Relaxed structures from a DFT study of Zr(NEtMe)4 adsorbed on fluorinated monoclinic ZrO2(-111), with 18.0 F per nm²

They can include metastable forms and reference structures, such as a clean host or a free molecule. Learned potentials proposed many of the starting structures, and made any amorphous part.

A slab (C12F48H32N4O48Zr37), relaxed in r2SCAN+rVV10 with the first 48 atoms held:
181
Lattice="11.9703 0 0 -4.9808 11.1149 0 0 0 35" pbc="T T F"
F 9.416 1.998 5.005
F 3.769 5.708 5.004
F -1.879 9.416 5
F 6.556 1.361 5.582
F 0.907 5.067 5.582
F 7.224 8.771 5.582
F 2.499 2.95 5.812
F 8.819 6.657 5.812
F 3.168 10.36 5.813
F -0.054 2.424 5.918
F 6.268 6.127 5.92
F 0.618 9.832 5.919
F 1.662 0.015 6.116
F 7.983 3.722 6.116
F 2.332 7.427 6.116
F 10.669 0.321 6.457
F 5.018 4.027 6.457
F -0.633 7.733 6.457
Zr 9.733 2.516 6.792
Zr 4.082 6.221 6.792
Zr -1.568 9.925 6.79
O 4.276 0.652 6.855
O -1.375 4.358 6.854
O 4.945 8.062 6.856
Zr 6.382 0.217 7.083
Zr 0.731 3.923 7.081
Zr 7.05 7.628 7.082
Zr 3.832 2.529 7.253
Zr -1.818 6.235 7.253
Zr 4.502 9.94 7.253
F 8.421 0.907 7.529
F 2.77 4.612 7.528
F -2.88 8.319 7.529
Zr 0.495 0.382 7.725
Zr 6.815 4.087 7.724
Zr 1.165 7.793 7.724
F 1.828 2.098 7.913
F 8.149 5.802 7.914
F 2.499 9.507 7.915
O 5.924 2.207 7.965
O 0.273 5.912 7.965
O 6.593 9.617 7.966
O -0.662 2.122 8.224
O 5.658 5.827 8.225
O 0.008 9.533 8.225
O 8.57 3.279 8.473
O 2.92 6.984 8.473
O -2.73 10.69 8.473
O 3.825 2.971 9.214
O -1.801 6.611 9.207
O 4.53 10.387 9.175
O 6.597 0.253 9.496
O 0.989 3.919 9.537
O 7.353 7.66 9.496
O 0.241 0.273 9.8
O 6.534 4.01 9.843
O 0.886 7.697 9.844
Zr -0.062 5.695 10.136
Zr 6.237 9.413 10.1
Zr 5.493 2.059 10.163
O 4.927 7.873 10.216
Zr -0.328 2.284 10.33
Zr 6.033 6.077 10.32
O 4.212 0.473 10.381
Zr 0.371 9.78 10.367
O 9.651 1.74 10.511
O -1.352 4.104 10.52
Zr 2.96 7.257 10.538
Zr 8.586 3.57 10.563
O 4.082 5.457 10.565
O -1.59 9.162 10.596
Zr -2.713 10.961 10.556
Zr 8.374 0.169 10.661
Zr -2.871 7.565 10.736
Zr 2.782 3.886 10.819
O 8.102 5.648 11.018
O 2.425 9.35 11.004
O 1.76 1.95 11.103
O 7.249 1.978 11.35
O 1.707 5.672 11.37
O -4.003 9.386 11.393
O -1.144 6.633 11.645
O 5.153 10.307 11.616
O 4.461 2.978 11.751
O -0.366 1.356 12.299
O 6.085 6.419 12.389
O 0.512 10.177 12.445
O 8.631 3.764 12.644
O 3.473 7.679 12.563
O 8.159 0.088 12.789
O -2.486 11.102 12.764
O -3.203 7.372 12.875
O 2.267 3.637 12.998
F 0.919 7.543 12.986
Zr 1.361 1.731 13.188
Zr 7.786 5.52 13.173
Zr 2.284 9.288 13.154
F -0.019 5 13.298
F 6.341 3.824 13.446
Zr 5.326 11.056 13.414
F 6.334 8.885 13.536
F 5.488 1.451 13.575
Zr 7.699 2.055 13.557
Zr -1.125 6.876 13.606
Zr -3.438 9.295 13.707
Zr 4.294 3.379 13.815
O 3.981 5.36 13.861
Zr 1.882 5.662 13.885
O -1.384 8.831 13.873
O 9.694 1.738 13.986
Zr 4.914 7.2 14.02
Zr -0.62 10.769 14.21
F -4.668 11.031 14.232
F 4.097 9.49 14.329
F 3.151 1.727 14.478
F -2.501 5.648 14.498
F 0.168 2.462 14.75
F 6.642 6.039 14.778
F 2.736 7.34 14.843
F 1.103 9.586 14.798
F 7.404 0.9 15.111
F 0.262 6.575 15.101
F 8.297 3.316 15.221
F -2.458 10.504 15.2
F 8.12 8.374 15.343
F 1.987 4.556 15.45
F 5.013 3.274 15.599
Zr 10.214 2.495 15.873
F 5.137 7.686 15.862
F 4.807 0.248 15.966
F 10.248 0.352 16.004
H 1.534 1.546 16.343
F -1.245 4.273 16.334
H 0.62 0.077 16.626
H 8.032 4.851 17.025
H 2.605 9.209 17.037
C 0.995 0.982 17.108
H 6.925 1.617 17.169
H 8.001 0.291 17.338
N -0.162 1.777 17.579
H 1.045 3.513 17.647
H 6.717 3.841 17.622
H 6.594 8.539 17.607
N 8.94 2.169 17.724
C 7.769 1.279 17.771
H -2.308 10.953 17.796
C 7.64 4.347 17.907
H 4.348 7.669 17.92
H 1.935 8.021 18.146
C 2.599 8.884 18.079
C 2.006 0.606 18.189
C 0.349 2.962 18.29
Zr 10.198 0.482 18.386
H 2.622 1.457 18.477
C 8.665 3.396 18.514
H -0.456 3.646 18.544
C 3.993 8.502 18.534
C 6.324 9.135 18.486
N 4.95 9.593 18.451
H 7.029 9.992 18.507
H 7.39 5.112 18.646
H 9.602 3.936 18.654
H 2.17 9.681 18.693
H 7.432 1.153 18.811
H 1.523 0.222 19.094
H 0.869 2.688 19.211
H 6.549 8.561 19.398
H 8.325 3.076 19.508
H 3.962 8.138 19.575
N 10.27 0.748 20.415
H 10.637 2.825 20.365
H 5.332 9.84 20.951
H 2.959 10.472 21.009
C 10.515 2.016 21.083
C 5.056 10.798 21.395
H -0.542 1.969 21.692
H 9.689 2.292 21.75
C 3.604 10.728 21.852
H 8.246 0.567 22.263
H 5.713 10.957 22.262
H 3.474 9.966 22.623

A slab (C12F48H32N4O48Zr37), relaxed in r2SCAN+rVV10 with the first 48 atoms held:
181
Lattice="11.9703 0 0 -4.9808 11.1149 0 0 0 35" pbc="T T F"
F 9.416 1.998 5.005
F 3.769 5.708 5.004
F -1.879 9.416 5
F 6.556 1.361 5.582
F 0.907 5.067 5.582
F 7.224 8.771 5.582
F 2.499 2.95 5.812
F 8.819 6.657 5.812
F 3.168 10.36 5.813
F -0.054 2.424 5.918
F 6.268 6.127 5.92
F 0.618 9.832 5.919
F 1.662 0.015 6.116
F 7.983 3.722 6.116
F 2.332 7.427 6.116
F 10.669 0.321 6.457
F 5.018 4.027 6.457
F -0.633 7.733 6.457
Zr 9.733 2.516 6.792
Zr 4.082 6.221 6.792
Zr -1.568 9.925 6.79
O 4.276 0.652 6.855
O -1.375 4.358 6.854
O 4.945 8.062 6.856
Zr 6.382 0.217 7.083
Zr 0.731 3.923 7.081
Zr 7.05 7.628 7.082
Zr 3.832 2.529 7.253
Zr -1.818 6.235 7.253
Zr 4.502 9.94 7.253
F 8.421 0.907 7.529
F 2.77 4.612 7.528
F -2.88 8.319 7.529
Zr 0.495 0.382 7.725
Zr 6.815 4.087 7.724
Zr 1.165 7.793 7.724
F 1.828 2.098 7.913
F 8.149 5.802 7.914
F 2.499 9.507 7.915
O 5.924 2.207 7.965
O 0.273 5.912 7.965
O 6.593 9.617 7.966
O -0.662 2.122 8.224
O 5.658 5.827 8.225
O 0.008 9.533 8.225
O 8.57 3.279 8.473
O 2.92 6.984 8.473
O -2.73 10.69 8.473
O 3.853 2.956 9.198
O -1.799 6.67 9.203
O 4.524 10.374 9.223
O 6.672 0.244 9.548
O 1.004 3.962 9.526
O 7.334 7.665 9.571
O 0.227 0.298 9.848
O 6.544 3.982 9.835
O 0.893 7.703 9.843
Zr 5.562 2.019 10.148
Zr -0.119 5.745 10.172
Zr 6.194 9.466 10.222
O 4.241 0.478 10.312
Zr -0.281 2.383 10.327
O -1.418 4.169 10.283
Zr 6.044 6.077 10.302
O 4.914 7.862 10.31
Zr 0.404 9.798 10.325
Zr 8.614 3.527 10.52
O 4.065 5.44 10.528
Zr 2.955 7.233 10.513
O -1.568 9.166 10.536
Zr -2.689 10.961 10.529
O 9.736 1.737 10.58
Zr 2.8 3.875 10.745
Zr 8.509 0.13 10.838
Zr -2.836 7.591 10.762
O 1.767 1.927 11.025
O 8.083 5.578 11.027
O 2.468 9.289 11.039
O 7.335 1.946 11.413
O 1.658 5.663 11.395
O -3.946 9.412 11.418
O 4.506 2.95 11.694
O -1.188 6.609 11.737
O 5.149 10.297 11.777
O -0.251 2.747 12.404
O 6.02 6.295 12.381
O 0.513 10.181 12.363
O 3.283 7.397 12.632
O 2.565 0.113 12.679
O 8.945 3.732 12.659
O 8.641 7.373 12.838
O 2.41 3.71 12.912
O 3.092 11.07 13.009
F 0.125 0.154 13.146
Zr 1.462 1.867 13.109
Zr 7.805 5.505 13.102
Zr 2.165 9.224 13.106
F 6.487 3.768 13.245
F 0.796 7.498 13.175
F 6.315 8.672 13.423
F 5.535 1.409 13.47
O -1.474 9.058 13.519
Zr 7.749 1.957 13.619
F -0.107 5.12 13.584
Zr 4.431 3.354 13.726
Zr 2.01 5.718 13.67
Zr -3.555 9.412 13.651
Zr -1.293 7.134 13.801
O 9.809 1.524 13.982
O 4.071 5.285 13.979
Zr 4.92 7.089 13.992
Zr -1.416 3.432 14.147
Zr 5.266 10.716 14.14
Zr -0.687 10.859 14.097
F 3.981 9.108 14.267
F 3.197 1.829 14.437
F -2.454 5.494 14.414
F 6.682 6.026 14.741
F 0.99 9.61 14.731
F 0.369 2.26 14.783
F 8.464 3.369 14.995
F 2.732 7.168 14.974
F -2.607 10.657 15.04
F -3.038 8.026 15.101
F 7.257 1.107 15.248
F 7.017 10.089 15.156
F 1.781 4.684 15.269
F 5.29 3.211 15.436
F -0.279 7 15.43
F 5.37 7.856 15.795
F 4.66 0.211 15.902
F -1.105 3.898 15.959
H 2.691 10.055 16.025
N 4.725 10.639 16.282
H 11.17 1.049 16.374
H 9.521 1.631 16.662
H 4.298 6.052 16.665
C 10.209 0.8 16.835
H 7.985 6.302 16.807
C 3.397 10.218 16.832
H -2.785 10.202 17.24
H 3.482 9.206 17.291
H 7.416 0.96 17.401
H -2.286 8.027 17.515
H 2.138 5.361 17.679
H 2.33 7.11 17.736
H -4.343 10.872 17.692
C 4.202 6.016 17.752
C 8.388 6.352 17.819
Zr 5.77 8.86 17.767
C 7.72 0.02 17.85
H 10.393 0.736 17.91
H 9.246 5.68 17.875
N 7.79 8.772 17.93
H 4.558 5.019 18.046
C -3.602 10.106 17.959
C 2.729 6.167 18.118
C -3.148 7.767 18.145
H 1.836 10.64 18.213
N 5.064 7.022 18.36
H 7.623 5.991 18.503
H 8.369 0.21 18.7
H -3.214 10.365 18.955
H 2.585 6.145 19.2
H -2.789 7.824 19.186
N 5.262 9.836 19.533
H 11.742 0.188 19.646
H 5.905 5.673 19.746
C 5.394 6.645 19.73
H 3.426 8.812 19.71
H 6.059 7.378 20.191
C 4.079 9.463 20.294
C 6.107 10.733 20.312
H 4.504 6.556 20.364
H 3.496 10.345 20.59
H 10.456 0.364 20.82
H 7.644 9.312 20.841
H 4.335 8.925 21.216
C 6.976 10.016 21.343
H -4.385 10.73 21.902
H 6.371 9.459 22.06

A slab (C12F48H32N4O48Zr37), relaxed in r2SCAN+rVV10 with the first 48 atoms held:
181
Lattice="11.9703 0 0 -4.9808 11.1149 0 0 0 35" pbc="T T F"
F 9.416 1.998 5.005
F 3.769 5.708 5.004
F -1.879 9.416 5
F 6.556 1.361 5.582
F 0.907 5.067 5.582
F 7.224 8.771 5.582
F 2.499 2.95 5.812
F 8.819 6.657 5.812
F 3.168 10.36 5.813
F -0.054 2.424 5.918
F 6.268 6.127 5.92
F 0.618 9.832 5.919
F 1.662 0.015 6.116
F 7.983 3.722 6.116
F 2.332 7.427 6.116
F 10.669 0.321 6.457
F 5.018 4.027 6.457
F -0.633 7.733 6.457
Zr 9.733 2.516 6.792
Zr 4.082 6.221 6.792
Zr -1.568 9.925 6.79
O 4.276 0.652 6.855
O -1.375 4.358 6.854
O 4.945 8.062 6.856
Zr 6.382 0.217 7.083
Zr 0.731 3.923 7.081
Zr 7.05 7.628 7.082
Zr 3.832 2.529 7.253
Zr -1.818 6.235 7.253
Zr 4.502 9.94 7.253
F 8.421 0.907 7.529
F 2.77 4.612 7.528
F -2.88 8.319 7.529
Zr 0.495 0.382 7.725
Zr 6.815 4.087 7.724
Zr 1.165 7.793 7.724
F 1.828 2.098 7.913
F 8.149 5.802 7.914
F 2.499 9.507 7.915
O 5.924 2.207 7.965
O 0.273 5.912 7.965
O 6.593 9.617 7.966
O -0.662 2.122 8.224
O 5.658 5.827 8.225
O 0.008 9.533 8.225
O 8.57 3.279 8.473
O 2.92 6.984 8.473
O -2.73 10.69 8.473
O 3.852 2.969 9.195
O -1.8 6.671 9.209
O 4.523 10.372 9.197
O 6.656 0.24 9.506
O 1.001 3.954 9.519
O 7.333 7.651 9.529
O 0.225 0.284 9.84
O 6.544 3.997 9.839
O 0.892 7.699 9.841
Zr 5.556 2.019 10.122
Zr -0.104 5.733 10.146
Zr 6.23 9.428 10.129
O 4.249 0.462 10.295
Zr -0.283 2.364 10.331
O -1.401 4.166 10.32
Zr 6.04 6.07 10.341
O 4.922 7.873 10.308
Zr 0.386 9.773 10.333
Zr 8.604 3.536 10.541
Zr 2.958 7.248 10.541
Zr -2.691 10.951 10.539
O 9.721 1.735 10.556
O 4.074 5.444 10.568
O -1.577 9.146 10.571
Zr 8.421 0.179 10.742
Zr 2.772 3.884 10.743
Zr -2.868 7.58 10.78
O 1.776 1.909 11.024
O 8.105 5.606 11.046
O 2.45 9.32 11.029
O 7.313 1.955 11.359
O 1.675 5.671 11.376
O -3.973 9.364 11.387
O 4.475 2.927 11.676
O -1.186 6.627 11.723
O 5.149 10.349 11.676
O -0.259 2.608 12.402
O 6.08 6.344 12.407
O 0.425 10.062 12.396
O 2.676 0.1 12.647
O 8.96 3.738 12.653
O 3.332 7.498 12.659
O 8.053 -0.001 12.895
O 2.406 3.691 12.883
O -3.252 7.388 12.947
F 0.843 7.539 12.948
F 0.185 0.1 12.972
F 6.486 3.812 12.961
Zr 1.516 1.823 13.139
Zr 7.833 5.512 13.147
Zr 2.183 9.242 13.134
F 5.556 1.293 13.356
F -0.068 4.968 13.358
F 6.213 8.712 13.361
Zr 4.489 3.368 13.623
Zr 5.159 10.787 13.624
Zr -1.129 7.075 13.7
Zr 7.598 1.992 13.781
Zr 1.971 5.693 13.764
Zr -3.697 9.393 13.766
O 9.697 1.551 14.026
O 4.075 5.255 13.973
O -1.597 8.97 13.981
Zr -1.406 3.38 14.079
Zr 4.919 7.102 14.106
Zr -0.739 10.81 14.086
F 3.296 1.878 14.432
F -2.309 5.487 14.362
F 3.961 9.296 14.425
F 1 9.581 14.744
F 0.357 2.188 14.753
F 6.671 5.893 14.763
F 8.358 3.482 14.968
F 0.342 6.616 15.032
F 2.81 7.147 14.982
F -2.908 10.88 14.958
F 5.821 2.955 15.069
F 6.462 10.406 15.084
F 1.827 4.492 15.242
F 7.43 0.832 15.283
F 8.025 8.306 15.294
F 4.575 0.203 15.879
F -1.12 3.825 15.904
F 5.262 7.638 15.89
H -1.874 7.248 15.98
H 3.718 5.668 16.842
H 8.402 5.652 16.832
H -1.135 5.899 16.874
H 2.947 9.676 16.881
C -1.735 6.798 17.024
H -1.907 9.441 16.973
H 1.45 8.797 17.121
H 3.482 3.967 17.279
H 1.14 4.043 17.452
C 8.84 6.397 17.499
H 8.158 7.244 17.55
C 3.87 4.927 17.628
C 2.42 9.025 17.58
H 2.996 8.1 17.667
H 4.943 4.817 17.802
N -1.024 7.722 17.834
C -1.677 9.014 17.96
C 0.96 4.443 18.454
H -0.116 4.672 18.503
H 8.928 5.952 18.494
H -2.623 8.974 18.517
H -1.017 9.723 18.467
N 1.743 5.629 18.755
H 1.764 10.692 18.773
C 3.164 5.382 18.904
C 2.25 9.714 18.924
H 1.14 3.642 19.189
Zr 0.513 7.202 19.201
H 3.633 6.304 19.262
H 3.243 9.929 19.351
H 3.324 4.623 19.688
N 1.48 8.905 19.85
H -1.613 4.059 20.436
H -1.609 8.343 20.746
N -0.506 6.557 20.854
H -2.595 6.931 21.115
H 0.898 10.512 21.101
C 1.384 9.526 21.154
H 0.595 4.87 21.333
C -1.612 7.39 21.286
C -1.486 4.342 21.483
C -0.344 5.345 21.634
H 2.378 9.683 21.597
H 9.538 4.749 21.842
H 0.809 8.899 21.837
H -1.277 3.437 22.059
H -1.536 7.63 22.358
H -0.235 5.605 22.7

A slab (F48O48Zr36), relaxed in r2SCAN+rVV10 with the first 48 atoms held:
132
Lattice="11.9703 0 0 -4.9808 11.1149 0 0 0 28" pbc="T T F"
F 9.416 1.998 5.005
F 3.769 5.708 5.004
F -1.879 9.416 5
F 6.556 1.361 5.582
F 0.907 5.067 5.582
F 7.224 8.771 5.582
F 2.499 2.95 5.812
F 8.819 6.657 5.812
F 3.168 10.36 5.813
F -0.054 2.424 5.918
F 6.268 6.127 5.92
F 0.618 9.832 5.919
F 1.662 0.015 6.116
F 7.983 3.722 6.116
F 2.332 7.427 6.116
F 10.669 0.321 6.457
F 5.018 4.027 6.457
F -0.633 7.733 6.457
Zr 9.733 2.516 6.792
Zr 4.082 6.221 6.792
Zr -1.568 9.925 6.79
O 4.276 0.652 6.855
O -1.375 4.358 6.854
O 4.945 8.062 6.856
Zr 6.382 0.217 7.083
Zr 0.731 3.923 7.081
Zr 7.05 7.628 7.082
Zr 3.832 2.529 7.253
Zr -1.818 6.235 7.253
Zr 4.502 9.94 7.253
F 8.421 0.907 7.529
F 2.77 4.612 7.528
F -2.88 8.319 7.529
Zr 0.495 0.382 7.725
Zr 6.815 4.087 7.724
Zr 1.165 7.793 7.724
F 1.828 2.098 7.913
F 8.149 5.802 7.914
F 2.499 9.507 7.915
O 5.924 2.207 7.965
O 0.273 5.912 7.965
O 6.593 9.617 7.966
O -0.662 2.122 8.224
O 5.658 5.827 8.225
O 0.008 9.533 8.225
O 8.57 3.279 8.473
O 2.92 6.984 8.473
O -2.73 10.69 8.473
O 3.822 2.973 9.213
O -1.802 6.61 9.21
O 4.53 10.395 9.165
O 6.588 0.252 9.489
O 0.988 3.921 9.534
O 7.363 7.647 9.5
O 0.24 0.275 9.804
O 6.539 4.012 9.844
O 0.889 7.699 9.845
Zr -0.06 5.699 10.132
Zr 6.244 9.405 10.083
Zr 5.488 2.06 10.166
O 4.934 7.871 10.195
Zr -0.328 2.293 10.321
Zr 6.037 6.072 10.325
O 4.208 0.473 10.39
Zr 0.373 9.78 10.378
O 9.653 1.736 10.511
O -1.351 4.104 10.528
Zr 2.966 7.268 10.54
Zr 8.358 0.172 10.646
Zr 8.585 3.556 10.571
O 4.086 5.464 10.567
O -1.593 9.16 10.6
Zr -2.714 10.955 10.556
Zr -2.869 7.563 10.749
Zr 2.787 3.894 10.818
O 8.12 5.625 11.04
O 2.432 9.36 11
O 1.749 1.953 11.106
O 7.246 1.977 11.345
O 1.711 5.678 11.368
O -4.006 9.379 11.39
O -1.135 6.64 11.644
O 5.134 10.308 11.572
O 4.461 2.989 11.743
O -0.388 1.394 12.322
O 6.111 6.421 12.386
O 0.527 10.178 12.442
O 3.515 7.714 12.544
O 8.671 3.717 12.683
O 2.462 0.004 12.759
O 8.164 0.109 12.8
O -3.189 7.365 12.904
F 0.93 7.564 12.946
O 2.268 3.644 12.986
Zr 1.38 1.743 13.178
Zr 7.803 5.508 13.174
Zr 2.299 9.29 13.168
F -0.019 4.999 13.312
Zr 5.357 11.054 13.343
F 6.36 3.816 13.434
F 5.48 1.45 13.546
F 6.339 8.929 13.514
Zr 7.7 2.03 13.598
Zr -1.102 6.916 13.596
Zr -3.444 9.309 13.746
Zr 4.301 3.392 13.82
O 3.985 5.379 13.846
Zr 1.894 5.678 13.88
O -1.386 8.859 13.871
Zr 4.929 7.207 14.032
O 9.685 1.636 14.168
Zr -0.618 10.79 14.233
F 4.13 9.548 14.337
F -4.708 11.078 14.297
F 3.142 1.746 14.472
F -2.403 5.561 14.453
F 0.179 2.577 14.756
F 6.67 6.047 14.767
F 2.735 7.398 14.786
F 1.122 9.63 14.796
F 0.295 6.624 15.068
F 7.307 1.097 15.225
F -2.481 10.532 15.193
F 8.337 3.478 15.278
F 8.122 8.347 15.336
F 1.99 4.571 15.425
Zr 10.292 3.011 15.647
F 5.028 3.303 15.574
F 5.124 7.686 15.854
F 4.791 0.27 15.96
F -0.979 4.582 16.441
F 10.301 1.791 17.061

The free adsorbate (C12H32N4Zr), relaxed in r2SCAN+rVV10:
49
C12H32N4Zr
Zr 0.092 -0.163 -0.169
C -2.477 3.056 0.074
C -2.591 1.534 0.015
N -1.562 0.893 -0.784
C -1.724 1.098 -2.211
H -1.514 3.346 0.5
H -2.562 3.508 -0.915
H -3.268 3.478 0.698
H -3.586 1.26 -0.372
H -2.529 1.138 1.033
H -0.938 0.571 -2.763
H -2.69 0.711 -2.568
H -1.661 2.154 -2.506
C -1.087 -0.269 3.867
C 0.057 -0.674 2.94
N 0.289 0.247 1.842
C 0.835 1.521 2.264
H -2.019 -0.181 3.304
H -0.892 0.688 4.353
H -1.228 -1.016 4.651
H 0.979 -0.786 3.537
H -0.164 -1.661 2.52
H 0.134 2.105 2.874
H 1.087 2.136 1.394
H 1.759 1.395 2.85
C -2.274 -2.524 -1.493
C -1.042 -3.172 -0.89
N -0.096 -2.195 -0.404
C 1.107 -2.804 0.131
H -2.004 -1.902 -2.349
H -2.775 -1.885 -0.763
H -2.98 -3.282 -1.832
H -1.341 -3.846 -0.07
H -0.56 -3.816 -1.644
H 1.795 -2.039 0.524
H 1.665 -3.371 -0.629
H 0.891 -3.487 0.967
C 4.135 -0.052 -1.172
C 2.779 -0.205 -1.858
N 1.71 0.559 -1.244
C 1.841 1.99 -1.44
H 4.887 -0.678 -1.658
H 4.066 -0.346 -0.122
H 4.489 0.979 -1.21
H 2.496 -1.263 -1.853
H 2.879 0.08 -2.918
H 1.963 2.239 -2.506
H 2.693 2.429 -0.902
H 0.939 2.505 -1.092
